Relaxed crystal structures

YbZn2Sb2 (P-3m1), relaxed in r2SCAN+rVV10:
{"group": "P-3m1", "cell": {"a": 4.439, "c": 7.192}, "sites": [["Yb", "1a", 0, 0, 0], ["Zn", "2d", "1/3", "2/3", 0.363], ["Sb", "2d", "1/3", "2/3", 0.7459]]}

RbNi2Zn4Sb2 (I4/mmm), relaxed in r2SCAN+rVV10:
{"group": "I4/mmm", "cell": {"a": 4.079, "c": 22.057}, "sites": [["Rb", "2a", 0, 0, 0], ["Zn", "8g", 0, 0.5, 0.1857], ["Ni", "4e", 0, 0, 0.2554], ["Sb", "4e", 0, 0, 0.3942]]}

Ba2ZnGeSb (Pbcm), relaxed in r2SCAN+rVV10:
{"group": "Pbcm", "cell": {"a": 7.125, "b": 13.985, "c": 6.693}, "sites": [["Zn", "4c", 0.7258, 0.25, 0], ["Sb", "4d", 0.9461, 0.363, 0.25], ["Ge", "4d", 0.5402, 0.1481, 0.25], ["Ba", "4d", 0.95, 0.6172, 0.25], ["Ba", "4d", 0.5514, 0.894, 0.25]]}

RbZn2SbAs (P4/mmm), relaxed in r2SCAN+rVV10:
{"group": "P4/mmm", "cell": {"a": 4.014, "c": 16.017}, "sites": [["Rb", "1a", 0, 0, 0], ["Rb", "1d", 0.5, 0.5, 0.5], ["Sb", "2h", 0.5, 0.5, 0.1546], ["Zn", "4i", 0, 0.5, 0.2721], ["As", "2g", 0, 0, 0.3642]]}

Cs3Zn8Sb4As4 (P4/mmm), relaxed in r2SCAN+rVV10:
{"group": "P4/mmm", "cell": {"a": 5.585, "c": 17.249}, "sites": [["Cs", "1a", 0, 0, 0], ["Cs", "2e", 0, 0.5, 0.5], ["Sb", "4i", 0, 0.5, 0.1638], ["Zn", "8r", 0.25, 0.25, 0.2757], ["As", "2g", 0, 0, 0.3626], ["As", "2h", 0.5, 0.5, 0.3627]]}

RbAuZnSb2 (P42/mmc), relaxed in r2SCAN+rVV10:
{"group": "P4_2/mmc", "cell": {"a": 4.042, "c": 17.226}, "sites": [["Rb", "2c", 0, 0.5, 0], ["Zn", "2e", 0, 0, 0.25], ["Au", "2f", 0.5, 0.5, 0.25], ["Sb", "4i", 0, 0.5, 0.3586]]}

Rb2CuZn3Sb4 (P42/mcm), relaxed in r2SCAN+rVV10:
{"group": "P4_2/mcm", "cell": {"a": 5.661, "c": 16.988}, "sites": [["Rb", "4i", 0.2548, 0.2548, 0], ["Cu", "2b", 0, 0, 0.25], ["Zn", "2d", 0.5, 0.5, 0.25], ["Zn", "4e", 0, 0.5, 0.25], ["Sb", "8o", 0.2421, 0.2421, 0.3549]]}

RbCdZnSb2 (Cmme), relaxed in r2SCAN+rVV10:
{"group": "Cmme", "cell": {"a": 16.452, "b": 6.086, "c": 6.044}, "sites": [["Zn", "4a", 0.25, 0, 0], ["Cd", "4b", 0.25, 0, 0.5], ["Rb", "4g", 0, 0.25, 0.2655], ["Sb", "8n", 0.3601, 0.25, 0.2253]]}
